Relaxed structures: MgV2O6

Films of MgV2O6 with (001) faces were cut to different thicknesses. Each has the bulk's composition, and bare surfaces. Indices refer to the conventional cell of the ordered crystal (C2/c). The in-plane lattice was held at the bulk's, and all atoms relaxed.

MgV2O6 (C2/c), relaxed in r2SCAN:
{"group": "C2/c", "cell": {"a": 10.005, "b": 8.971, "c": 5.79, "beta": 110.86}, "sites": [["Mg", "4e", 0, 0.0859, 0.75], ["O", "8f", 0.1169, 0.0781, 0.1381], ["O", "8f", 0.1388, 0.4916, 0.4493], ["O", "8f", 0.1484, 0.2371, 0.7271], ["V", "8f", 0.2037, 0.4102, 0.7462]]}

MgV2O6 (C2/c), relaxed in PBEsol:
{"group": "C2/c", "cell": {"a": 10.02, "b": 8.996, "c": 5.797, "beta": 110.83}, "sites": [["Mg", "4e", 0, 0.0864, 0.75], ["O", "8f", 0.1168, 0.0773, 0.1373], ["O", "8f", 0.1393, 0.4899, 0.4497], ["O", "8f", 0.1484, 0.2385, 0.7306], ["V", "8f", 0.2039, 0.4112, 0.7477]]}

MgV2O6 (C2/c), relaxed in r2SCAN+rVV10:
{"group": "C2/c", "cell": {"a": 9.966, "b": 8.9, "c": 5.765, "beta": 110.97}, "sites": [["Mg", "4e", 0, 0.0847, 0.75], ["O", "8f", 0.1161, 0.0802, 0.1394], ["O", "8f", 0.1378, 0.492, 0.4465], ["O", "8f", 0.1488, 0.2344, 0.7244], ["V", "8f", 0.2037, 0.4091, 0.744]]}

MgV2O6 (C2/c), relaxed in HSE06:
{"group": "C2/c", "cell": {"a": 10.017, "b": 9.022, "c": 5.798, "beta": 110.8}, "sites": [["Mg", "4e", 0, 0.0877, 0.75], ["O", "8f", 0.1187, 0.0762, 0.1372], ["O", "8f", 0.1404, 0.4916, 0.452], ["O", "8f", 0.1478, 0.2417, 0.7287], ["V", "8f", 0.2036, 0.4117, 0.7476]]}

The (001) surface of MgV2O6 (C2/c), 5.4 Å film, relaxed in r2SCAN:
18
Lattice="6.7189 -0.0039 0 -0.7257 6.6796 0 0 0 17.8725" pbc="T T F"
O 1.169 4.013 6.144
O -0.568 5.946 6.663
O 2.688 1.841 7.124
O 5.719 2.698 7.118
V -0.064 4.39 7.066
Mg 0.709 1.181 7.222
V 4.12 2.147 7.934
O 0.592 4.643 8.742
O 4.493 0.774 8.76
O 0.694 0.597 9.112
O 3.869 3.408 9.131
V 0.341 5.904 9.938
Mg 4.477 0.191 10.65
O 1.773 6.21 10.748
V 4.525 3.661 10.806
O 5.461 5.349 10.755
O 5.029 2.105 11.209
O 3.292 4.038 11.728

The (001) surface of MgV2O6 (C2/c), 5.4 Å film, relaxed in PBEsol:
18
Lattice="6.7329 0.0001 0 -0.7231 6.6939 0 0 0 17.8725" pbc="T T F"
O 1.171 3.97 6.137
O -0.524 5.96 6.64
O 2.704 1.853 7.136
O 5.711 2.734 7.119
V -0.058 4.393 7.056
Mg 0.74 1.186 7.212
V 4.136 2.171 7.947
O 0.609 4.658 8.718
O 4.52 0.801 8.777
O 0.678 0.576 9.095
O 3.866 3.414 9.154
V 0.34 5.9 9.926
Mg 4.458 0.192 10.66
O 1.772 6.218 10.736
V 4.534 3.679 10.817
O 5.497 5.338 10.753
O 4.999 2.112 11.233
O 3.304 4.102 11.735

The (001) surface of MgV2O6 (C2/c), 5.4 Å film, relaxed in r2SCAN+rVV10:
18
Lattice="6.6808 -0.0186 0 -0.7362 6.6402 0 0 0 17.8725" pbc="T T F"
O 1.204 4.004 6.196
O -0.585 5.895 6.678
O 2.679 1.795 7.098
O 5.712 2.635 7.109
V -0.056 4.352 7.093
Mg 0.7 1.167 7.213
V 4.102 2.102 7.919
O 4.461 0.736 8.76
O 0.566 4.609 8.78
O 0.694 0.616 9.113
O 3.852 3.383 9.093
V 0.316 5.89 9.954
Mg 4.455 0.185 10.659
V 4.474 3.64 10.78
O 5.387 5.338 10.764
O 1.739 6.197 10.775
O 5.003 2.097 11.194
O 3.214 3.988 11.677

The (001) surface of MgV2O6 (C2/c), 8.1 Å film, relaxed in r2SCAN:
27
Lattice="6.7189 -0.0039 0 -0.7257 6.6796 0 0 0 20.5814" pbc="T T F"
O 3.644 1.939 6.13
O 1.658 4.12 6.551
O -0.391 5.737 6.934
O 6.099 2.743 7.384
V 0.372 4.333 7.437
V 4.334 2.181 7.527
Mg -0.063 0.745 7.755
O 4.717 0.679 8.232
O 3.238 3.003 8.674
O 0.882 4.713 9.152
O 0.289 0.446 9.68
O 4.321 4.964 10.243
O 2.899 0.213 10.338
Mg 4.92 0.304 10.291
V 3.644 3.478 10.32
V 0.768 6.06 10.262
O 4.833 2.395 10.901
O 2.293 3.446 11.43
O 0.34 5.605 11.907
O 5.315 0.142 12.35
Mg 5.168 2.076 12.827
V 1.97 2.899 13.144
V -0.595 6.606 13.055
O 0.5 1.742 13.197
O 3.448 2.291 13.647
O 1.62 4.154 14.03
O 5.957 5.89 14.452

The (001) surface of MgV2O6 (C2/c), 8.1 Å film, relaxed in PBEsol:
27
Lattice="6.7329 0.0001 0 -0.7231 6.6939 0 0 0 20.5814" pbc="T T F"
O 3.669 1.971 6.132
O 1.67 4.118 6.563
O -0.387 5.736 6.92
O 6.122 2.748 7.376
V 0.371 4.333 7.439
V 4.36 2.203 7.536
Mg -0.07 0.733 7.736
O 4.724 0.69 8.231
O 3.267 3.034 8.676
O 0.868 4.714 9.15
O 0.282 0.438 9.666
V 0.768 6.071 10.249
O 2.903 0.204 10.298
Mg 4.93 0.307 10.291
V 3.651 3.482 10.332
O 4.323 4.974 10.284
O 4.837 2.394 10.915
O 2.292 3.436 11.431
O 0.364 5.64 11.906
O 5.333 0.144 12.351
Mg 5.168 2.075 12.845
V -0.58 6.638 13.045
V 1.966 2.901 13.142
O 0.496 1.754 13.205
O 3.443 2.298 13.661
O 1.613 4.169 14.018
O 5.996 5.926 14.449

The (001) surface of MgV2O6 (C2/c), 8.1 Å film, relaxed in r2SCAN+rVV10:
27
Lattice="6.6808 -0.0186 0 -0.7362 6.6402 0 0 0 20.5814" pbc="T T F"
O 3.592 1.886 6.136
O 1.659 4.091 6.559
O -0.381 5.722 6.937
O 6.048 2.721 7.388
V 0.372 4.314 7.442
V 4.287 2.142 7.528
Mg -0.05 0.76 7.767
O 4.686 0.647 8.236
O 3.181 2.946 8.677
O 0.885 4.685 9.156
O 0.294 0.459 9.692
O 4.297 4.93 10.199
Mg 4.898 0.299 10.291
V 3.615 3.448 10.307
V 0.75 6.021 10.275
O 2.886 0.217 10.382
O 4.816 2.379 10.889
O 2.274 3.439 11.426
O 0.298 5.535 11.905
O 5.267 0.125 12.345
Mg 5.152 2.068 12.815
V 1.96 2.889 13.139
V -0.621 6.548 13.054
O 0.502 1.721 13.194
O 3.44 2.291 13.644
O 1.599 4.145 14.022
O 5.88 5.81 14.445

The (001) surface of MgV2O6 (C2/c), 8.1 Å film, relaxed in HSE06:
27
Lattice="6.7406 0.0118 0 -0.7124 6.7029 0 0 0 20.5814" pbc="T T F"
O 3.683 1.997 6.155
O 1.635 4.146 6.554
O -0.402 5.738 6.929
O 6.126 2.769 7.383
V 0.363 4.349 7.432
V 4.37 2.219 7.539
Mg -0.078 0.73 7.74
O 4.737 0.72 8.231
O 3.306 3.06 8.689
O 0.861 4.735 9.143
O 0.29 0.431 9.66
V 0.783 6.087 10.235
O 2.896 0.195 10.271
Mg 4.927 0.306 10.291
V 3.667 3.498 10.346
O 4.322 4.977 10.31
O 4.837 2.412 10.921
O 2.314 3.43 11.439
O 0.386 5.681 11.892
O 5.359 0.161 12.351
Mg 5.174 2.079 12.841
V -0.564 6.649 13.043
V 1.984 2.893 13.149
O 0.506 1.751 13.199
O 3.447 2.283 13.652
O 1.646 4.137 14.027
O 6.029 5.954 14.427

The (001) surface of MgV2O6 (C2/c), 10.8 Å film, relaxed in r2SCAN:
36
Lattice="6.7189 -0.0039 0 -0.7257 6.6796 0 0 0 23.2903" pbc="T T F"
O 3.738 2.079 6.166
O 1.809 4.285 6.552
O -0.29 5.848 6.901
O 6.257 2.844 7.323
V 0.495 4.457 7.406
V 4.492 2.329 7.53
Mg 0.075 0.852 7.751
O 4.854 0.832 8.259
O 3.494 3.26 8.685
O 0.948 4.824 9.13
O 0.491 0.6 9.669
O 4.739 5.126 10.241
Mg 5.07 0.456 10.299
V 3.953 3.684 10.326
V 0.874 6.136 10.279
O 3.063 0.17 10.383
O 4.958 2.455 10.898
O 2.535 3.787 11.369
O 0.394 5.64 11.922
O 5.416 0.288 12.392
O 0.591 2.577 12.907
Mg 5.304 2.287 12.991
V 2.055 3.29 13.011
O 4.909 4.296 13.05
V 5.695 5.739 12.964
O 3.163 2.147 13.622
O 1.98 4.603 14.16
O -0.565 6.167 14.606
O 5.519 1.911 15.031
Mg 3.58 1.895 15.54
V 5.881 0.414 15.761
V 2.434 4.97 15.885
O 3.39 6.579 15.967
O 3.219 3.579 16.389
O 1.12 5.141 16.738
O 6.635 0.664 17.124

The (001) surface of MgV2O6 (C2/c), 10.8 Å film, relaxed in PBEsol:
36
Lattice="6.7329 0.0001 0 -0.7231 6.6939 0 0 0 23.2903" pbc="T T F"
O 3.755 2.108 6.171
O 1.814 4.284 6.56
O -0.284 5.861 6.888
O 6.271 2.857 7.313
V 0.488 4.463 7.403
V 4.511 2.351 7.54
Mg 0.069 0.851 7.736
O 4.862 0.846 8.26
O 3.51 3.281 8.69
O 0.931 4.827 9.125
O 0.487 0.596 9.658
Mg 5.074 0.457 10.297
V 3.962 3.694 10.335
O 4.75 5.139 10.258
V 0.868 6.141 10.271
O 3.064 0.151 10.36
O 4.967 2.459 10.902
O 2.54 3.79 11.371
O 0.401 5.659 11.92
O 5.43 0.296 12.389
O 0.6 2.604 12.93
Mg 5.323 2.298 12.993
V 2.073 3.308 13.02
O 4.924 4.31 13.032
V 5.712 5.756 12.955
O 3.177 2.16 13.633
O 2.01 4.622 14.166
O -0.569 6.168 14.6
O 5.535 1.91 15.03
Mg 3.595 1.905 15.554
V 5.886 0.404 15.75
V 2.453 4.986 15.887
O 3.403 6.593 15.977
O 3.225 3.589 16.402
O 1.127 5.165 16.73
O 6.642 0.647 17.119

The (001) surface of MgV2O6 (C2/c), 10.8 Å film, relaxed in r2SCAN+rVV10:
36
Lattice="6.6808 -0.0186 0 -0.7362 6.6402 0 0 0 23.2903" pbc="T T F"
O 3.687 2.024 6.179
O 1.819 4.266 6.571
O -0.268 5.852 6.91
O 6.21 2.834 7.323
V 0.498 4.451 7.414
V 4.45 2.294 7.532
Mg 0.104 0.886 7.766
O 4.838 0.807 8.267
O 3.447 3.214 8.69
O 0.945 4.8 9.142
O 0.505 0.627 9.687
O 4.724 5.091 10.224
Mg 5.064 0.449 10.3
V 3.926 3.655 10.321
V 0.864 6.107 10.295
O 3.065 0.175 10.41
O 4.936 2.435 10.897
O 2.511 3.769 11.361
O 0.38 5.593 11.929
O 5.373 0.269 12.394
O 0.563 2.547 12.881
Mg 5.244 2.255 12.99
V 2.027 3.255 12.996
V 5.646 5.689 12.97
O 4.848 4.253 13.066
O 3.123 2.095 13.604
O 1.947 4.562 14.148
O -0.555 6.148 14.6
O 5.471 1.897 15.023
Mg 3.524 1.836 15.524
V 5.859 0.41 15.758
V 2.393 4.912 15.876
O 3.362 6.51 15.967
O 3.16 3.511 16.381
O 1.073 5.096 16.719
O -0.059 0.698 17.111

The (001) surface of MgV2O6 (C2/c), 10.8 Å film, relaxed in HSE06:
36
Lattice="6.7406 0.0118 0 -0.7124 6.7029 0 0 0 23.2903" pbc="T T F"
O 3.782 2.119 6.178
O 1.767 4.296 6.546
O -0.291 5.869 6.903
O 6.263 2.886 7.341
V 0.479 4.482 7.404
V 4.511 2.356 7.538
Mg 0.059 0.852 7.748
O 4.872 0.865 8.258
O 3.51 3.265 8.696
O 0.948 4.86 9.119
O 0.487 0.586 9.659
O 4.712 5.133 10.239
Mg 5.058 0.46 10.3
V 3.955 3.695 10.331
V 0.883 6.164 10.263
O 3.045 0.169 10.359
O 4.958 2.481 10.904
O 2.563 3.789 11.391
O 0.398 5.679 11.899
O 5.455 0.297 12.387
O 0.628 2.597 12.931
Mg 5.355 2.318 12.99
V 2.078 3.305 13.028
V 5.746 5.785 12.959
O 4.989 4.347 13.051
O 3.186 2.18 13.631
O 2.013 4.609 14.172
O -0.55 6.203 14.595
O 5.542 1.912 15.033
Mg 3.614 1.914 15.543
V 5.902 0.422 15.752
V 2.482 4.987 15.886
O 3.439 6.595 15.949
O 3.251 3.6 16.387
O 1.193 5.173 16.744
O 6.631 0.659 17.112
